Relaxed structures from a DFT study of these cases:
- the reaction Ga* + PMe3(g) → Ga(PMe3)* at a top Ga atom (originally bonded to 5 F) on GaF3(01-12) at its fivefold site
- the reaction Ga(PMe3)* + 3 F* → Ga vacancy + GaF3(PMe3)(g) at a top Ga atom (originally bonded to 5 F) on GaF3(01-12) at its fivefold site
- the reaction Ga* + 3 F* → Ga vacancy + GaF3(g) at a top Ga atom (originally bonded to 5 F) on GaF3(01-12) at its fivefold site
- the reaction Ga* + 3 F* + PMe3(g) → Ga vacancy + GaF3(PMe3)(g) at a top Ga atom (originally bonded to 5 F) on GaF3(01-12) at its fivefold site
- the vacancy left by removing a top Ga atom (originally bonded to 5 F) and 3 F on GaF3(01-12) at its fivefold site
- the etch reaction GaF3(s) + PMe3(g) → GaF3(PMe3)(g) of bulk GaF3 (R-3c)
- a top Ga atom (originally bonded to 5 F) carrying 1 PMe3 on GaF3(01-12) at its fivefold site

They can include metastable forms and reference structures, such as a clean host or a free molecule. Learned potentials proposed many of the starting structures, and made any amorphous part.

A slab (C3F144Ga48H9P), relaxed in r2SCAN+rVV10 with the first 56 atoms held:
205
Lattice="14.2072 0 0 0.9766 14.1736 0 0 0 30" pbc="T T F"
F 6.819 0.623 6
F 13.922 0.623 6
F 3.511 4.167 6.001
F 10.614 4.166 6
F 7.306 7.71 6
F 14.411 7.71 6
F 3.999 11.253 6
F 11.103 11.253 6
F 2.131 0.551 7.268
F 9.235 0.551 7.268
F 4.355 1.89 7.332
F 11.459 1.89 7.331
F 5.927 4.095 7.269
F 13.031 4.095 7.268
F 1.047 5.433 7.332
F 8.151 5.433 7.331
F 2.62 7.638 7.269
F 9.723 7.638 7.268
F 4.843 8.977 7.332
F 11.947 8.977 7.331
F 6.415 11.182 7.269
F 13.519 11.181 7.269
F 1.536 12.52 7.332
F 8.639 12.52 7.331
Ga 0.254 0.226 7.605
Ga 7.357 0.226 7.605
Ga 4.05 3.77 7.606
Ga 11.153 3.77 7.605
Ga 0.742 7.313 7.606
Ga 7.846 7.313 7.605
Ga 4.538 10.857 7.606
Ga 11.642 10.857 7.605
Ga 3.792 0.278 8.02
Ga 10.896 0.278 8.02
Ga 0.484 3.821 8.02
Ga 7.588 3.821 8.02
Ga 4.28 7.365 8.02
Ga 11.384 7.365 8.02
Ga 0.973 10.908 8.02
Ga 8.076 10.908 8.02
F 7.137 2.047 8.249
F 14.241 2.047 8.249
F 2.252 3.317 8.225
F 9.355 3.317 8.225
F 3.829 5.591 8.25
F 10.933 5.591 8.249
F 6.048 6.86 8.226
F 13.151 6.86 8.225
F 7.626 9.134 8.249
F 14.729 9.134 8.25
F 2.74 10.403 8.226
F 9.844 10.403 8.225
F 4.318 12.678 8.249
F 11.421 12.678 8.249
F 6.536 13.947 8.225
F 13.639 13.947 8.225
F 4.578 3.438 9.46
F 11.674 3.443 9.462
F 1.218 7.037 9.534
F 8.378 6.988 9.458
F 5.066 10.533 9.462
F 12.162 10.537 9.466
F 1.754 14.068 9.459
F 8.855 14.078 9.466
F 3.417 0.879 9.71
F 10.516 0.88 9.709
F 7.215 4.424 9.709
F 14.313 4.418 9.707
F 3.914 7.976 9.704
F 11.035 7.978 9.71
F 7.699 11.515 9.708
F 14.801 11.494 9.713
F 2.466 4.414 10.849
F 6.269 7.978 10.836
F 2.949 11.512 10.843
F 5.767 0.886 10.86
F 12.867 0.887 10.852
F 1.014 2.231 10.852
F 8.116 2.245 10.874
F 9.565 4.43 10.856
F 4.839 5.774 10.854
F 11.913 5.788 10.865
F 8.607 9.338 10.866
F 10.047 11.526 10.851
F 5.295 12.873 10.872
F 12.395 12.879 10.871
F 13.384 7.989 10.98
F 1.501 9.315 10.962
Ga 0.465 0.463 11.206
Ga 7.571 0.47 11.216
Ga 4.27 4.011 11.207
Ga 11.373 4.014 11.211
Ga 8.066 7.558 11.205
Ga 4.748 11.094 11.21
Ga 11.851 11.101 11.215
Ga 0.976 7.541 11.376
Ga 4.023 0.472 11.477
Ga 11.126 0.477 11.476
Ga 0.72 4.001 11.465
Ga 7.823 4.021 11.476
Ga 4.529 7.552 11.459
Ga 11.622 7.566 11.477
Ga 1.202 11.099 11.477
Ga 8.308 11.108 11.474
F 2.214 0.055 11.828
F 9.317 0.06 11.832
F 3.74 2.3 11.839
F 10.832 2.304 11.835
F 6.016 3.595 11.829
F 13.114 3.579 11.819
F 7.533 5.85 11.837
F 2.759 7.077 11.817
F 9.807 7.143 11.813
F 4.237 9.381 11.839
F 11.306 9.399 11.838
F 6.5 10.69 11.826
F 13.594 10.7 11.84
F 0.907 12.935 11.824
F 8.016 12.936 11.842
F 0.418 5.799 11.868
F 0.09 1.102 12.975
F 7.201 1.108 12.989
F 3.897 4.646 12.979
F 10.995 4.644 12.98
F 7.701 8.202 12.973
F 4.382 11.743 12.978
F 11.46 11.755 12.977
F 4.565 0.13 13.235
F 11.658 0.137 13.237
F 1.267 3.601 13.211
F 8.359 3.676 13.233
F 5.117 7.201 13.199
F 12.106 7.199 13.227
F 0.762 8.042 13.188
F 1.777 10.821 13.217
F 8.84 10.769 13.235
F 2.48 1.037 14.442
F 13.374 4.547 14.444
F 3.049 8.13 14.449
F 10.07 8.132 14.45
F 13.843 11.731 14.418
F 9.575 1.028 14.469
F 4.863 2.439 14.471
F 11.951 2.44 14.478
F 6.275 4.567 14.45
F 1.589 5.888 14.459
F 8.669 5.983 14.468
F 5.375 9.545 14.459
F 12.425 9.552 14.47
F 6.757 11.676 14.456
F 2.055 13.085 14.466
F 9.13 13.076 14.489
Ga 0.675 0.699 14.657
Ga 7.772 0.702 14.676
Ga 4.47 4.237 14.662
Ga 11.568 4.242 14.667
Ga 8.278 7.784 14.655
Ga 4.953 11.335 14.663
Ga 12.054 11.345 14.655
Ga 0.981 4.198 15.036
Ga 4.803 7.772 15.027
Ga 4.275 0.681 15.087
Ga 11.382 0.679 15.095
Ga 8.077 4.224 15.087
Ga 1.29 7.689 15.076
Ga 11.869 7.767 15.065
Ga 1.437 11.332 15.051
Ga 8.555 11.308 15.092
F 6.643 7.31 15.343
F 13.642 7.261 15.296
F 0.899 9.564 15.325
F 13.24 0.245 15.363
F 6.129 0.251 15.379
F 0.522 2.359 15.431
F 7.614 2.375 15.438
F 2.847 3.769 15.396
F 9.923 3.774 15.367
F 4.329 5.916 15.425
F 11.385 5.901 15.443
F 8.104 9.453 15.428
F 3.317 10.878 15.379
F 10.411 10.892 15.37
F 4.794 13.006 15.435
F 11.888 13.009 15.444
F 3.919 1.24 16.7
F 11.047 1.239 16.711
F 0.601 4.689 16.684
F 7.72 4.79 16.697
F 4.566 8.31 16.686
F 11.516 8.325 16.69
F 8.194 11.848 16.709
F 1.118 11.907 16.677
P 1.575 7.554 17.473
H 3.021 9.463 17.731
H 2.441 5.341 17.826
H 13.823 6.245 17.941
H 3.734 6.583 17.878
H 13.446 7.978 17.905
H 1.31 9.91 17.909
C 2.063 9.159 18.143
C 2.715 6.337 18.166
C 14.173 7.233 18.227
H 2.15 9.06 19.227
H 2.625 6.383 19.253
H 14.291 7.286 19.311

A slab (C3F144Ga48H9P), relaxed in r2SCAN+rVV10 with the first 56 atoms held:
205
Lattice="14.2072 0 0 0.9766 14.1736 0 0 0 30" pbc="T T F"
F 6.819 0.623 6
F 13.922 0.623 6
F 3.511 4.167 6.001
F 10.614 4.166 6
F 7.306 7.71 6
F 14.411 7.71 6
F 3.999 11.253 6
F 11.103 11.253 6
F 2.131 0.551 7.268
F 9.235 0.551 7.268
F 4.355 1.89 7.332
F 11.459 1.89 7.331
F 5.927 4.095 7.269
F 13.031 4.095 7.268
F 1.047 5.433 7.332
F 8.151 5.433 7.331
F 2.62 7.638 7.269
F 9.723 7.638 7.268
F 4.843 8.977 7.332
F 11.947 8.977 7.331
F 6.415 11.182 7.269
F 13.519 11.181 7.269
F 1.536 12.52 7.332
F 8.639 12.52 7.331
Ga 0.254 0.226 7.605
Ga 7.357 0.226 7.605
Ga 4.05 3.77 7.606
Ga 11.153 3.77 7.605
Ga 0.742 7.313 7.606
Ga 7.846 7.313 7.605
Ga 4.538 10.857 7.606
Ga 11.642 10.857 7.605
Ga 3.792 0.278 8.02
Ga 10.896 0.278 8.02
Ga 0.484 3.821 8.02
Ga 7.588 3.821 8.02
Ga 4.28 7.365 8.02
Ga 11.384 7.365 8.02
Ga 0.973 10.908 8.02
Ga 8.076 10.908 8.02
F 7.137 2.047 8.249
F 14.241 2.047 8.249
F 2.252 3.317 8.225
F 9.355 3.317 8.225
F 3.829 5.591 8.25
F 10.933 5.591 8.249
F 6.048 6.86 8.226
F 13.151 6.86 8.225
F 7.626 9.134 8.249
F 14.729 9.134 8.25
F 2.74 10.403 8.226
F 9.844 10.403 8.225
F 4.318 12.678 8.249
F 11.421 12.678 8.249
F 6.536 13.947 8.225
F 13.639 13.947 8.225
F 11.687 3.421 9.447
F 4.573 3.443 9.463
F 1.23 7.035 9.536
F 8.34 7.016 9.479
F 5.059 10.536 9.465
F 12.168 10.543 9.463
F 1.751 14.065 9.459
F 8.854 14.078 9.463
F 3.41 0.88 9.709
F 10.513 0.87 9.711
F 7.206 4.423 9.705
F 14.321 4.418 9.709
F 3.924 7.965 9.716
F 11.048 8.004 9.693
F 7.701 11.506 9.711
F 14.797 11.49 9.715
F 9.571 4.406 10.825
F 11.949 5.765 10.814
F 2.939 11.51 10.841
F 5.759 0.893 10.853
F 12.861 0.876 10.854
F 1.014 2.228 10.851
F 8.115 2.243 10.861
F 2.469 4.418 10.859
F 4.833 5.783 10.874
F 6.269 7.991 10.892
F 8.617 9.333 10.917
F 10.05 11.519 10.862
F 5.285 12.878 10.879
F 12.385 12.867 10.896
F 13.399 7.977 10.955
F 1.498 9.309 10.988
Ga 0.461 0.462 11.204
Ga 7.563 0.474 11.212
Ga 4.275 4.015 11.214
Ga 11.378 4.006 11.183
Ga 4.741 11.096 11.214
Ga 11.849 11.087 11.216
Ga 8.067 7.554 11.273
Ga 0.976 7.534 11.379
Ga 11.628 7.537 11.436
Ga 4.018 0.478 11.477
Ga 11.117 0.471 11.48
Ga 0.725 3.996 11.468
Ga 7.827 4.018 11.463
Ga 4.532 7.56 11.485
Ga 1.197 11.101 11.477
Ga 8.3 11.11 11.481
F 9.835 7.036 11.698
F 2.208 0.058 11.83
F 9.307 0.063 11.838
F 3.734 2.306 11.842
F 10.838 2.299 11.832
F 6.018 3.584 11.825
F 13.118 3.571 11.812
F 7.519 5.826 11.839
F 4.221 9.39 11.85
F 11.357 9.373 11.818
F 6.488 10.696 11.829
F 13.594 10.698 11.844
F 0.904 12.935 11.829
F 8.002 12.947 11.827
F 0.424 5.795 11.875
F 2.752 7.098 11.853
F 11.005 4.647 12.945
F 0.079 1.104 12.972
F 7.191 1.136 12.979
F 3.902 4.658 12.989
F 7.759 8.124 13.049
F 11.445 11.687 13.008
F 4.343 11.751 12.977
F 4.56 0.148 13.239
F 11.634 0.101 13.241
F 1.275 3.595 13.216
F 8.391 3.681 13.215
F 12.192 7.143 13.166
F 5.098 7.219 13.24
F 0.715 8.032 13.223
F 1.748 10.821 13.228
F 8.83 10.847 13.243
F 10.137 8.326 13.847
F 2.469 1.041 14.425
F 11.98 2.402 14.398
F 13.379 4.516 14.428
F 6.311 4.589 14.41
F 8.8 6.008 14.433
F 6.703 11.731 14.397
F 13.777 11.666 14.428
F 9.574 1.052 14.48
F 4.859 2.464 14.482
F 1.472 5.906 14.472
F 5.347 9.576 14.493
F 2.031 13.079 14.468
F 9.099 13.141 14.49
Ga 0.668 0.697 14.65
Ga 11.579 4.186 14.614
F 3.046 8.065 14.611
Ga 7.756 0.767 14.675
Ga 4.505 4.265 14.664
Ga 4.912 11.359 14.666
Ga 11.98 11.379 14.717
Ga 8.532 7.837 14.777
Ga 11.607 7.712 14.908
F 12.243 9.552 14.887
Ga 0.978 4.18 15.044
Ga 8.119 4.291 15.047
Ga 4.262 0.702 15.087
Ga 11.38 0.693 15.088
Ga 1.197 7.695 15.083
Ga 4.897 7.775 15.078
Ga 1.401 11.334 15.053
Ga 8.475 11.392 15.085
F 9.95 3.739 15.339
F 6.78 7.376 15.335
F 0.869 9.564 15.332
F 13.236 0.236 15.355
F 6.116 0.307 15.39
F 0.527 2.348 15.447
F 7.617 2.436 15.428
F 2.851 3.828 15.389
F 11.411 5.848 15.383
F 13.377 7.441 15.442
F 8.139 9.544 15.387
F 3.278 10.902 15.395
F 4.768 13.03 15.442
F 4.418 5.912 15.479
F 10.326 11.028 15.456
F 11.887 13.048 15.495
F 10.096 7.811 16.094
F 3.875 1.267 16.692
F 11.096 1.318 16.692
F 0.559 4.675 16.686
F 7.773 4.846 16.662
F 4.675 8.292 16.747
F 1.05 11.901 16.676
F 8.047 11.939 16.688
P 1.475 7.51 17.467
H 2.979 9.36 17.684
H 2.408 5.31 17.767
H 3.659 6.597 17.803
H 13.697 6.236 17.941
H 1.291 9.889 17.876
H 13.4 7.991 18.038
C 2.656 6.31 18.112
C 2.012 9.108 18.114
C 14.097 7.189 18.277
H 2.594 6.343 19.202
H 2.113 9.021 19.198
H 14.26 7.166 19.356
